Relaxed structures from a DFT study of these cases:
- tetrakis(dimethylamido)hafnium adsorbed on a full inhibitor layer of pivalic acid (bound by tBuCOOH → C5H9O2* + ½ H2; 3.4 per nm²) on bare Cu(111)
- the reaction Hf(NMe2)4 → C8H23HfN4* + H* (by C-H scission; Hf(NMe2)4 = tetrakis(dimethylamido)hafnium) at a full inhibitor layer of pivalic acid (bound by tBuCOOH → C5H9O2* + ½ H2; 3.4 per nm²) on bare Cu(111)
- the reaction [C5H9O2]* + Hf(NMe2)4 → NMe2* + [C5H9O2]Hf(NMe2)3* (Hf(NMe2)4 = tetrakis(dimethylamido)hafnium) at a full inhibitor layer of pivalic acid (bound by tBuCOOH → C5H9O2* + ½ H2; 3.4 per nm²) on bare Cu(111)
- the reaction Hf(NMe2)4 → Hf(NMe2)3* + NMe2* (Hf(NMe2)4 = tetrakis(dimethylamido)hafnium) at a full inhibitor layer of pivalic acid (bound by tBuCOOH → C5H9O2* + ½ H2; 3.4 per nm²) on bare Cu(111)
- tetrakis(dimethylamido)hafnium adsorbed on a full inhibitor layer of pivalic acid (bound by tBuCOOH → C5H9O2* + ½ H2; 3.4 per nm²), less one molecule per cell, on bare Cu(111)
- the reaction Hf(NMe2)4 → C8H23HfN4* + H* (by C-H scission; Hf(NMe2)4 = tetrakis(dimethylamido)hafnium) at a full inhibitor layer of pivalic acid (bound by tBuCOOH → C5H9O2* + ½ H2; 3.4 per nm²), less one molecule per cell, on bare Cu(111)
- the reaction [C5H9O2]* + Hf(NMe2)4 → NMe2* + [C5H9O2]Hf(NMe2)3* (Hf(NMe2)4 = tetrakis(dimethylamido)hafnium) at a full inhibitor layer of pivalic acid (bound by tBuCOOH → C5H9O2* + ½ H2; 3.4 per nm²), less one molecule per cell, on bare Cu(111)

They can include metastable forms and reference structures, such as a clean host or a free molecule. Learned potentials proposed many of the starting structures, and made any amorphous part.

A slab (C25Cu108H45O10), relaxed in r2SCAN+rVV10 with the first 54 atoms held:
188
Lattice="13.0813 0 0 -6.5407 11.3288 0 0 0 25" pbc="T T F"
Cu 2.907 0 6
Cu 7.267 0 6
Cu 11.628 0 6
Cu 0.727 1.259 6
Cu 5.087 1.259 6
Cu 9.448 1.259 6
Cu -1.454 2.518 6
Cu 2.907 2.518 6
Cu 7.267 2.518 6
Cu 0.727 3.776 6
Cu 5.087 3.776 6
Cu 9.448 3.776 6
Cu -1.454 5.035 6
Cu 2.907 5.035 6
Cu 7.267 5.035 6
Cu -3.634 6.294 6
Cu 0.727 6.294 6
Cu 5.087 6.294 6
Cu -1.454 7.553 6
Cu 2.907 7.553 6
Cu 7.267 7.553 6
Cu -3.634 8.811 6
Cu 0.727 8.811 6
Cu 5.087 8.811 6
Cu -5.814 10.07 6
Cu -1.453 10.07 6
Cu 2.907 10.07 6
Cu 1.454 0 8.056
Cu 5.814 0 8.056
Cu 10.174 0 8.056
Cu -0.727 1.259 8.056
Cu 3.634 1.259 8.056
Cu 7.994 1.259 8.056
Cu 1.454 2.518 8.056
Cu 5.814 2.518 8.056
Cu 10.174 2.518 8.056
Cu -0.727 3.776 8.056
Cu 3.634 3.776 8.056
Cu 7.994 3.776 8.056
Cu -2.907 5.035 8.056
Cu 1.454 5.035 8.056
Cu 5.814 5.035 8.056
Cu -0.727 6.294 8.056
Cu 3.634 6.294 8.056
Cu 7.994 6.294 8.056
Cu -2.907 7.553 8.056
Cu 1.454 7.553 8.056
Cu 5.814 7.553 8.056
Cu -5.087 8.811 8.056
Cu -0.727 8.811 8.056
Cu 3.634 8.811 8.056
Cu -2.907 10.07 8.056
Cu 1.454 10.07 8.056
Cu 5.814 10.07 8.056
Cu 0.003 0.01 10.106
Cu 2.163 1.258 10.131
Cu 6.542 1.261 10.092
Cu 10.909 1.268 10.117
Cu 4.335 2.507 10.101
Cu 8.705 2.515 10.12
Cu 2.17 3.74 10.125
Cu 10.873 3.745 10.131
Cu 6.553 3.757 10.115
Cu -0.002 4.993 10.076
Cu 4.374 5.042 10.1
Cu 8.716 5.021 10.097
Cu -2.187 6.277 10.06
Cu 2.17 6.272 10.073
Cu -0.003 7.543 10.096
Cu 4.349 7.539 10.089
Cu 8.685 7.546 10.109
Cu -2.192 8.794 10.072
Cu 2.166 8.816 10.122
Cu 6.521 8.788 10.108
Cu -0.004 10.03 10.098
Cu -4.374 10.057 10.075
Cu 4.331 10.05 10.123
Cu -2.187 11.317 10.068
Cu 2.18 11.31 10.093
Cu -0.01 2.498 10.17
Cu 6.54 6.288 10.151
Cu 5.071 1.205 12.084
Cu 9.444 1.236 12.084
Cu 5.095 3.78 12.086
Cu 2.927 5.034 12.086
Cu 7.268 5.039 12.147
Cu -1.484 5.064 12.052
Cu -3.603 6.318 12.08
Cu 0.71 6.258 12.076
Cu -1.485 7.536 12.1
Cu 2.854 7.509 12.071
Cu -3.612 8.814 12.118
Cu 5.045 8.818 12.113
Cu -1.472 10.044 12.108
Cu 7.27 10.049 12.082
Cu -3.616 11.266 12.081
Cu 0.688 11.282 12.066
Cu 5.079 11.31 12.101
Cu 0.727 1.208 12.234
Cu 7.235 2.418 12.191
Cu 2.948 2.508 12.205
Cu 11.588 2.505 12.246
Cu 0.743 3.782 12.16
Cu 9.409 3.784 12.193
Cu 5.078 6.277 12.192
Cu 7.332 7.552 12.234
Cu 0.68 8.739 12.195
Cu 2.872 10.068 12.226
O 4.931 7.556 13.851
O 8.42 4.409 13.952
O -1.487 3.15 14.134
O 0.52 4.149 14.074
O 1.024 1.138 14.19
O 2.986 2.226 14.154
O 7.324 2.479 14.193
O 0.864 8.614 14.163
O 2.405 10.237 14.162
O 7.116 7.753 14.252
C 7.718 3.585 14.639
C -0.573 3.865 14.642
C 5.924 7.87 14.613
C 2.1 1.531 14.727
C 1.5 9.554 14.723
H 4.546 10.154 14.882
H -1.068 6.469 14.975
H 5.741 5.336 15.067
H -2.581 5.539 15.065
H 6.285 10.434 15.115
H -2.963 10.774 15.114
H 6.418 0.258 15.186
H 5.164 3.68 15.309
H -0.99 10.041 15.324
H -4.627 10.302 15.453
C -1.667 5.801 15.603
C 5.383 10.017 15.568
C 5.764 4.48 15.746
H 3.44 8.12 15.789
C -0.29 10.712 15.822
C -3.768 10.843 15.849
H 8.034 6.039 15.909
C 5.568 8.531 15.937
C 7.213 4.026 16.009
C -0.855 4.544 15.979
H 0.993 5.682 16.037
C 2.417 0.987 16.123
H 4.486 1.627 16.105
C 1.024 9.968 16.114
H 8.803 0.418 16.165
H 10.508 3.28 16.365
H -1.944 6.345 16.51
C 4.262 7.96 16.485
H -0.012 8.1 16.491
H 5.167 10.585 16.476
H 0.306 0.723 16.56
H 6.676 2.002 16.597
C 8.03 5.178 16.575
H 7.656 8.604 16.555
C 3.606 1.71 16.74
H 5.305 4.778 16.693
C 0.442 4.977 16.661
H 4.346 6.887 16.666
H 9.059 4.873 16.751
H -3.434 10.359 16.77
C 2.013 10.899 16.803
H -0.737 11.045 16.762
H 3.39 2.771 16.878
C -1.675 3.622 16.879
H 1.095 4.126 16.857
C 7.219 2.857 16.991
C 6.676 8.391 16.977
C 0.711 8.75 16.983
C 1.211 1.068 17.055
H 2.936 10.377 17.05
H 8.24 2.542 17.216
H -1.1 2.739 17.163
H 1.605 8.165 17.199
H 1.052 2.092 17.396
H 6.694 7.385 17.391
H 4.025 8.445 17.435
H 7.604 5.473 17.537
H 0.21 5.462 17.613
H 3.836 1.275 17.717
H 1.574 11.275 17.73
H -1.965 4.149 17.791
H 6.488 9.091 17.795
H 1.387 0.447 17.937
H 6.747 3.17 17.926
H 0.288 9.087 17.932

A slab (C25Cu108H45O10), relaxed in r2SCAN+rVV10 with the first 54 atoms held:
188
Lattice="13.0813 0 0 -6.5407 11.3288 0 0 0 25" pbc="T T F"
Cu 2.907 0 6
Cu 7.267 0 6
Cu 11.628 0 6
Cu 0.727 1.259 6
Cu 5.087 1.259 6
Cu 9.448 1.259 6
Cu -1.454 2.518 6
Cu 2.907 2.518 6
Cu 7.267 2.518 6
Cu 0.727 3.776 6
Cu 5.087 3.776 6
Cu 9.448 3.776 6
Cu -1.454 5.035 6
Cu 2.907 5.035 6
Cu 7.267 5.035 6
Cu -3.634 6.294 6
Cu 0.727 6.294 6
Cu 5.087 6.294 6
Cu -1.454 7.553 6
Cu 2.907 7.553 6
Cu 7.267 7.553 6
Cu -3.634 8.811 6
Cu 0.727 8.811 6
Cu 5.087 8.811 6
Cu -5.814 10.07 6
Cu -1.453 10.07 6
Cu 2.907 10.07 6
Cu 1.454 0 8.056
Cu 5.814 0 8.056
Cu 10.174 0 8.056
Cu -0.727 1.259 8.056
Cu 3.634 1.259 8.056
Cu 7.994 1.259 8.056
Cu 1.454 2.518 8.056
Cu 5.814 2.518 8.056
Cu 10.174 2.518 8.056
Cu -0.727 3.776 8.056
Cu 3.634 3.776 8.056
Cu 7.994 3.776 8.056
Cu -2.907 5.035 8.056
Cu 1.454 5.035 8.056
Cu 5.814 5.035 8.056
Cu -0.727 6.294 8.056
Cu 3.634 6.294 8.056
Cu 7.994 6.294 8.056
Cu -2.907 7.553 8.056
Cu 1.454 7.553 8.056
Cu 5.814 7.553 8.056
Cu -5.087 8.811 8.056
Cu -0.727 8.811 8.056
Cu 3.634 8.811 8.056
Cu -2.907 10.07 8.056
Cu 1.454 10.07 8.056
Cu 5.814 10.07 8.056
Cu 10.911 1.237 10.102
Cu 2.173 1.252 10.123
Cu 0.006 2.503 10.08
Cu 8.693 2.512 10.096
Cu 2.193 3.726 10.122
Cu 10.891 3.759 10.076
Cu -0.011 5.009 10.073
Cu 4.366 5.008 10.128
Cu 8.68 5.029 10.11
Cu -2.195 6.284 10.067
Cu 2.174 6.269 10.07
Cu 6.51 6.276 10.137
Cu -0.015 7.539 10.072
Cu 4.351 7.524 10.086
Cu 8.703 7.533 10.089
Cu -2.169 8.816 10.108
Cu 2.158 8.803 10.077
Cu 6.536 8.775 10.094
Cu -4.366 10.052 10.061
Cu -0.005 10.084 10.125
Cu 4.366 10.081 10.101
Cu -2.159 11.315 10.126
Cu 2.153 11.327 10.1
Cu 6.525 11.32 10.118
Cu 6.534 1.258 10.189
Cu 4.36 2.495 10.163
Cu 6.533 3.773 10.154
Cu 0.703 1.217 12.135
Cu 9.473 1.262 12.069
Cu -1.474 2.572 12.073
Cu 0.713 3.816 12.101
Cu 9.469 3.799 12.099
Cu -1.461 5.046 12.109
Cu 2.848 5.027 12.101
Cu -3.596 6.286 12.105
Cu 0.705 6.259 12.094
Cu -1.482 7.487 12.106
Cu 2.855 7.544 12.076
Cu 0.712 8.735 12.08
Cu -3.634 8.785 12.106
Cu 5.068 8.802 12.076
Cu 2.905 10.031 12.072
Cu 7.264 10.029 12.094
Cu -3.671 11.245 12.056
Cu 5.075 1.206 12.207
Cu 2.868 2.509 12.249
Cu 7.329 2.542 12.199
Cu 5.079 3.778 12.178
Cu 7.28 5.097 12.217
Cu 4.983 6.301 12.177
Cu 7.294 7.568 12.158
Cu -1.449 10.009 12.218
Cu 0.783 11.327 12.225
Cu 5.049 11.271 12.257
O -0.238 2.123 13.743
O -0.359 9.166 13.897
O 7.207 6.434 13.993
O 4.67 0.764 14.106
O 7.304 2.706 14.147
O 5.308 3.725 14.101
O 2.782 1.962 14.18
O 4.985 6.593 14.165
O 1.041 10.879 14.194
O 11.506 0.42 14.269
H 2.656 8.07 14.491
H 6.247 9.434 14.539
C 3.561 1.078 14.635
C 12.077 1.492 14.567
C 6.14 6.798 14.609
C 0.556 9.783 14.561
H -4.955 10.609 14.555
C 6.287 3.21 14.705
H 1.145 7.151 14.665
H 10.412 3.562 14.921
H 4.654 8.919 15.101
H -2.652 9.693 15.071
C 1.855 7.798 15.188
H 1.022 0.727 15.396
H -0.299 4.066 15.418
C 5.697 9.032 15.395
H 9.653 2.078 15.524
H -4.743 8.251 15.482
C -4.903 11.168 15.497
C 10.422 2.825 15.733
C 3.07 0.232 15.828
C 1.152 9.039 15.766
H 2.92 10.301 15.806
C 11.806 2.183 15.896
C 6.273 7.683 15.856
H 2.307 7.222 15.999
C -2.614 10.313 15.97
H -1.573 10.577 16.136
H 0.776 2.884 16.151
C 6.258 3.226 16.231
C -0.242 3.276 16.169
H -0.742 8.053 16.193
H 5.75 9.762 16.202
H 5.933 1.075 16.332
H 4.092 3.101 16.296
H 8.311 3.905 16.303
H 7.134 5.202 16.307
C 7.729 7.836 16.285
H -5.299 10.538 16.29
H 7.616 1.557 16.434
H 4.71 4.725 16.371
C 2.165 9.917 16.494
H 8.169 6.881 16.572
C 6.606 1.827 16.742
H 10.179 3.341 16.663
C 4.893 3.707 16.708
C 7.341 4.205 16.683
H 4.395 6.988 16.696
C 0.071 8.542 16.731
H 11.041 0.373 16.82
H -2.961 9.717 16.818
C 11.743 1.176 17.045
C 5.41 7.206 17.028
H 1.677 10.771 16.966
H 2.482 1.918 17.09
H 7.785 8.504 17.148
H -0.359 0.741 17.249
C 3.044 0.987 17.162
H -0.432 3.718 17.151
H 2.664 9.332 17.272
H -0.342 9.355 17.328
H 0.517 7.816 17.416
H 4.043 1.212 17.529
H 5.817 6.322 17.515
H 6.548 1.804 17.834
H 4.84 3.677 17.8
H 7.379 4.245 17.776
H 5.363 8.007 17.77
H 2.55 0.35 17.9
H 11.405 1.687 17.949

A slab (C33Cu108H69HfN4O10), relaxed in r2SCAN+rVV10 with the first 54 atoms held:
225
Lattice="13.0813 0 0 -6.5407 11.3288 0 0 0 32.5" pbc="T T F"
Cu 2.907 0 6
Cu 7.267 0 6
Cu 11.628 0 6
Cu 0.727 1.259 6
Cu 5.087 1.259 6
Cu 9.448 1.259 6
Cu -1.454 2.518 6
Cu 2.907 2.518 6
Cu 7.267 2.518 6
Cu 0.727 3.776 6
Cu 5.087 3.776 6
Cu 9.448 3.776 6
Cu -1.454 5.035 6
Cu 2.907 5.035 6
Cu 7.267 5.035 6
Cu -3.634 6.294 6
Cu 0.727 6.294 6
Cu 5.087 6.294 6
Cu -1.454 7.553 6
Cu 2.907 7.553 6
Cu 7.267 7.553 6
Cu -3.634 8.811 6
Cu 0.727 8.811 6
Cu 5.087 8.811 6
Cu -5.814 10.07 6
Cu -1.453 10.07 6
Cu 2.907 10.07 6
Cu 1.454 0 8.056
Cu 5.814 0 8.056
Cu 10.174 0 8.056
Cu -0.727 1.259 8.056
Cu 3.634 1.259 8.056
Cu 7.994 1.259 8.056
Cu 1.454 2.518 8.056
Cu 5.814 2.518 8.056
Cu 10.174 2.518 8.056
Cu -0.727 3.776 8.056
Cu 3.634 3.776 8.056
Cu 7.994 3.776 8.056
Cu -2.907 5.035 8.056
Cu 1.454 5.035 8.056
Cu 5.814 5.035 8.056
Cu -0.727 6.294 8.056
Cu 3.634 6.294 8.056
Cu 7.994 6.294 8.056
Cu -2.907 7.553 8.056
Cu 1.454 7.553 8.056
Cu 5.814 7.553 8.056
Cu -5.087 8.811 8.056
Cu -0.727 8.811 8.056
Cu 3.634 8.811 8.056
Cu -2.907 10.07 8.056
Cu 1.454 10.07 8.056
Cu 5.814 10.07 8.056
Cu 13.066 0.006 10.112
Cu 6.545 1.237 10.137
Cu 10.889 1.251 10.077
Cu 0.003 2.486 10.097
Cu 4.345 2.53 10.144
Cu 8.684 2.505 10.102
Cu 2.192 3.74 10.12
Cu 6.514 3.734 10.127
Cu -2.182 3.798 10.109
Cu -0.031 5.015 10.096
Cu 8.695 5.015 10.052
Cu -2.17 6.278 10.102
Cu 2.184 6.264 10.058
Cu 6.507 6.29 10.123
Cu -0.008 7.546 10.115
Cu 4.359 7.523 10.102
Cu 8.698 7.54 10.062
Cu -2.163 8.767 10.102
Cu 2.151 8.788 10.092
Cu 6.537 8.787 10.084
Cu -4.362 10.073 10.084
Cu 0.007 10.06 10.117
Cu 4.365 10.079 10.087
Cu -2.198 11.316 10.09
Cu 2.153 11.315 10.101
Cu 2.176 1.248 10.159
Cu 4.389 5.031 10.182
Cu 0.775 6.236 12.044
Cu 9.404 6.245 12.015
Cu -3.618 8.762 12.045
Cu 5.078 1.223 12.07
Cu 9.42 1.257 12.069
Cu 11.581 2.562 12.055
Cu 0.705 3.766 12.093
Cu 9.419 3.773 12.086
Cu 2.886 5.037 12.124
Cu 7.269 5.026 12.06
Cu 2.884 7.528 12.084
Cu 7.286 7.54 12.132
Cu 5.052 8.828 12.071
Cu -1.471 10.023 12.081
Cu 2.899 10.034 12.054
Cu 7.24 10.039 12.062
Cu 0.695 1.234 12.181
Cu 2.899 2.518 12.242
Cu 7.26 2.491 12.242
Cu -1.452 7.492 12.222
Cu 0.702 8.747 12.192
Cu -3.647 11.248 12.163
Cu 0.708 11.287 12.22
Cu 5.039 11.315 12.176
Cu 5.087 3.802 12.261
Cu -1.488 5.026 12.328
Cu 5.065 6.356 12.34
O 11.335 0.87 14.015
N -1.441 6.319 13.963
O 7.427 7.579 14.086
O -3.601 11.261 14.124
O 0.433 1.317 14.176
O 3.15 2.168 14.184
O 7.163 2.58 14.24
O 5.449 4.025 14.225
H -3.525 6.677 14.224
O 0.548 8.839 14.208
O 0.927 11.047 14.187
H 0.606 5.945 14.394
O 5.255 7.125 14.359
C -0.742 1.37 14.607
C 3.158 1.028 14.715
H -1.904 3.801 14.698
H 3.499 9.074 14.739
C 0.99 9.91 14.721
C 6.432 3.46 14.777
C -2.574 6.751 14.757
C 6.357 7.566 14.769
H 3.347 10.845 14.83
C -0.354 6.194 14.864
H 5.692 10 14.902
H -5.633 9.964 15.033
H 8.794 4.287 15.115
H -2.463 7.796 15.086
H 7.799 5.732 15.189
H 10.04 2.587 15.266
H 0.638 3.54 15.434
C 3.255 9.919 15.392
H 5.693 0.865 15.489
C 10.936 3.146 15.543
H -0.191 7.115 15.464
H -0.579 5.303 15.554
C 6.52 9.783 15.576
H -1.615 10.609 15.573
C 8.108 4.851 15.743
H -2.678 6.121 15.673
C -1.009 2.184 15.877
H 1.925 7.622 15.995
C 1.849 9.788 15.977
C 4.995 0.253 16.064
C 6.908 3.987 16.14
C 6.475 8.332 16.098
C 3.613 0.902 16.17
C 0.27 2.915 16.249
H 4.233 2.959 16.174
H 5.387 5.534 16.176
H -4.439 8.186 16.163
H 3.975 9.94 16.202
H 8.152 0.536 16.435
H 10.696 3.756 16.421
H 6.471 10.474 16.416
H 1.058 2.201 16.465
H 4.401 7.857 16.537
H -3.926 10.348 16.495
H 8.638 5.177 16.64
H 10.804 0.648 16.732
H 8.291 2.412 16.673
H 2.082 4.947 16.749
C 1.711 8.45 16.673
C 3.746 2.254 16.841
C 7.79 8.065 16.831
H -1.357 8.663 16.775
C 5.887 4.853 16.862
H 1.685 0.405 17.049
C 11.608 1.31 17.044
C 1.628 10.919 16.965
C -3.849 11.322 16.969
H 5.399 0.122 17.069
H 2.775 2.666 17.103
C 7.4 2.889 17.072
C 5.317 8.097 17.068
H 0.71 8.339 17.096
H 6.643 2.125 17.246
H 0.11 3.496 17.168
H 7.817 7.064 17.26
H 5.134 4.256 17.371
H 12.421 0.714 17.461
H 3.162 6.088 17.543
H 2.411 8.4 17.509
H 0.69 10.806 17.509
H 6.409 5.428 17.63
C 2.378 5.344 17.727
Hf -0.569 5.909 17.654
H 5.539 7.276 17.747
H 7.882 8.783 17.651
H 5.149 8.988 17.68
H 2.44 10.932 17.699
H 11.228 1.956 17.838
H 4.325 2.156 17.764
C -1.718 8.704 17.805
H -2.78 8.963 17.765
H 7.655 3.337 18.037
H -3.453 11.2 17.982
H 2.82 4.519 18.298
H -1.187 9.524 18.306
H 9.781 5.17 18.411
N 1.256 5.933 18.437
N -1.521 7.447 18.504
H 9.928 3.445 18.767
N -1.349 4.553 18.915
C 10.29 4.442 19.048
H 2.409 7.305 19.55
H 0.413 3.759 19.728
C 1.659 6.517 19.698
H -0.968 2.648 19.75
C -0.666 3.697 19.865
C -2.033 7.542 19.858
H -3.112 7.749 19.858
H 9.973 4.631 20.084
H 0.802 6.953 20.213
H 2.106 5.758 20.355
H -1.854 6.619 20.406
H -1.544 8.364 20.399
H -0.902 3.991 20.899

A slab (C33Cu108H69HfN4O10), relaxed in r2SCAN+rVV10 with the first 54 atoms held:
225
Lattice="13.0813 0 0 -6.5407 11.3288 0 0 0 32.5" pbc="T T F"
Cu 2.907 0 6
Cu 7.267 0 6
Cu 11.628 0 6
Cu 0.727 1.259 6
Cu 5.087 1.259 6
Cu 9.448 1.259 6
Cu -1.454 2.518 6
Cu 2.907 2.518 6
Cu 7.267 2.518 6
Cu 0.727 3.776 6
Cu 5.087 3.776 6
Cu 9.448 3.776 6
Cu -1.454 5.035 6
Cu 2.907 5.035 6
Cu 7.267 5.035 6
Cu -3.634 6.294 6
Cu 0.727 6.294 6
Cu 5.087 6.294 6
Cu -1.454 7.553 6
Cu 2.907 7.553 6
Cu 7.267 7.553 6
Cu -3.634 8.811 6
Cu 0.727 8.811 6
Cu 5.087 8.811 6
Cu -5.814 10.07 6
Cu -1.453 10.07 6
Cu 2.907 10.07 6
Cu 1.454 0 8.056
Cu 5.814 0 8.056
Cu 10.174 0 8.056
Cu -0.727 1.259 8.056
Cu 3.634 1.259 8.056
Cu 7.994 1.259 8.056
Cu 1.454 2.518 8.056
Cu 5.814 2.518 8.056
Cu 10.174 2.518 8.056
Cu -0.727 3.776 8.056
Cu 3.634 3.776 8.056
Cu 7.994 3.776 8.056
Cu -2.907 5.035 8.056
Cu 1.454 5.035 8.056
Cu 5.814 5.035 8.056
Cu -0.727 6.294 8.056
Cu 3.634 6.294 8.056
Cu 7.994 6.294 8.056
Cu -2.907 7.553 8.056
Cu 1.454 7.553 8.056
Cu 5.814 7.553 8.056
Cu -5.087 8.811 8.056
Cu -0.727 8.811 8.056
Cu 3.634 8.811 8.056
Cu -2.907 10.07 8.056
Cu 1.454 10.07 8.056
Cu 5.814 10.07 8.056
Cu 2.145 1.247 10.082
Cu 6.552 1.244 10.122
Cu 10.91 1.227 10.094
Cu -0.004 2.493 10.086
Cu 4.357 2.519 10.083
Cu 8.69 2.498 10.095
Cu 6.508 3.738 10.118
Cu -2.185 3.792 10.098
Cu 2.172 3.772 10.072
Cu -0.04 5.021 10.101
Cu 8.69 5.011 10.053
Cu -2.184 6.282 10.107
Cu 2.182 6.279 10.063
Cu 6.511 6.3 10.126
Cu -0.027 7.543 10.115
Cu 4.368 7.526 10.108
Cu 8.698 7.552 10.104
Cu -2.172 8.766 10.137
Cu 2.158 8.795 10.089
Cu 6.553 8.808 10.146
Cu -4.372 10.041 10.096
Cu 0.007 10.063 10.11
Cu 4.376 10.08 10.106
Cu -2.177 11.292 10.067
Cu 2.165 11.314 10.093
Cu 4.385 5.029 10.176
Cu 6.538 11.31 10.183
Cu 2.922 0.027 12.021
Cu 9.373 6.218 12.015
Cu 5.059 1.222 12.056
Cu 9.463 1.254 12.074
Cu 2.887 2.524 12.063
Cu 11.594 2.54 12.052
Cu 9.428 3.749 12.081
Cu 0.718 3.788 12.092
Cu 2.866 5.021 12.116
Cu 7.235 4.999 12.062
Cu 0.774 6.252 12.063
Cu 2.885 7.54 12.092
Cu 0.701 8.75 12.144
Cu -3.605 8.758 12.119
Cu 5.054 8.818 12.093
Cu 2.912 10.038 12.068
Cu -1.442 10.054 12.117
Cu 7.279 0.012 12.171
Cu 0.732 1.293 12.179
Cu 7.267 2.514 12.212
Cu 5.035 3.739 12.236
Cu 7.235 7.509 12.191
Cu -5.792 10.048 12.224
Cu -1.485 4.995 12.287
Cu 5.032 6.289 12.32
Cu -1.447 7.441 12.257
Cu 5.064 11.317 12.288
N -1.642 6.241 13.917
H -3.765 6.526 13.997
O -3.3 9.118 14.046
O 0.435 1.728 14.099
O 0.016 9.177 14.124
O -5.157 10.365 14.123
O 1.144 11.115 14.141
O 7.121 2.593 14.19
O 5.038 3.429 14.22
O 7.239 7.386 14.172
O 11.709 0.416 14.295
O 5.152 6.594 14.366
H 0.377 5.974 14.468
H 4.534 0.305 14.551
C -2.908 6.274 14.635
H 3.068 8.343 14.601
C -4.06 9.964 14.594
C 0.864 9.988 14.609
H 3.009 1.217 14.693
C -0.573 1.291 14.723
C 6.089 3.017 14.778
H 11.028 3.419 14.773
C 6.192 7.13 14.831
C -0.628 6.018 14.9
H 9.95 5.32 15.13
H 1.625 7.452 15.056
C 3.723 0.589 15.233
H 10.052 2.113 15.439
H -2.883 7.072 15.393
C 2.348 8.184 15.41
H -0.812 5.109 15.48
H 6.407 9.69 15.477
H 3.338 10.803 15.498
H 0.524 3.583 15.618
H 4.746 9.156 15.624
C 10.874 2.797 15.662
H -0.621 6.87 15.669
H -1.727 9.491 15.833
C 1.659 9.487 15.817
C -3.507 10.682 15.827
H 4.149 1.181 16.037
C -0.933 2.02 16.032
H 7.05 5.097 15.985
H 8.242 3.809 16.137
C 5.721 9.121 16.099
H 1.189 0.358 16.228
H 8.281 8.211 16.231
H 7.591 1.503 16.345
C 6.2 3.124 16.308
C 6.188 7.674 16.275
H 2.891 7.779 16.264
C 2.668 10.504 16.304
H 4.503 4.451 16.426
C 0.182 2.973 16.452
H 10.585 3.442 16.497
C 7.291 4.18 16.521
H -0.087 8.524 16.527
C -2.473 9.834 16.549
H 4.359 6.602 16.644
H 8.721 0.07 16.686
H 5.97 1.012 16.832
H 1.049 2.425 16.825
C -4.594 11.143 16.781
H 11.189 0.268 16.854
C 6.709 1.812 16.9
H 4.121 2.805 16.892
C 4.89 3.576 16.944
C 7.589 7.667 16.87
H 7.959 6.649 16.976
H -2.938 8.966 17.028
C 0.698 9.182 16.954
H 5.649 9.597 17.08
H 3.259 10.067 17.113
C 11.819 1.081 17.19
H 1.311 5.431 17.157
C 5.23 6.934 17.201
H -0.184 3.62 17.254
H -5.07 10.308 17.294
H -1.994 10.428 17.334
H 0.212 10.069 17.356
H 2.378 0.481 17.535
H 9.759 5.12 17.476
H -0.364 0.66 17.642
H 7.394 4.406 17.587
H -3.032 6.844 17.645
H 5.696 6.059 17.651
H 1.298 8.708 17.747
H 2.917 5.708 17.818
H 7.573 8.129 17.863
H 11.278 1.632 17.965
H 6.972 1.953 17.954
H 5.053 3.82 17.999
H 4.909 7.599 18.011
C 1.893 5.446 18.095
C -2.981 5.887 18.179
Hf -0.343 7.101 18.283
H 1.882 4.42 18.483
N -1.638 5.634 18.657
H -1.915 3.558 18.896
H 9.374 5.937 19.004
N 1.336 6.4 19.047
C -1.552 4.429 19.452
N -0.949 8.475 19.619
H 0.942 9.425 19.738
H -0.52 4.242 19.751
H -0.442 10.528 19.773
H -2.913 7.776 19.908
H 3.133 6.877 20.033
H -2.734 9.534 19.988
C -0.082 9.54 20.096
C -2.256 8.577 20.24
C 2.114 6.532 20.255
H -2.165 4.519 20.36
H 2.2 5.569 20.775
H 1.641 7.244 20.931
H -0.047 9.544 21.194
H -2.178 8.523 21.334
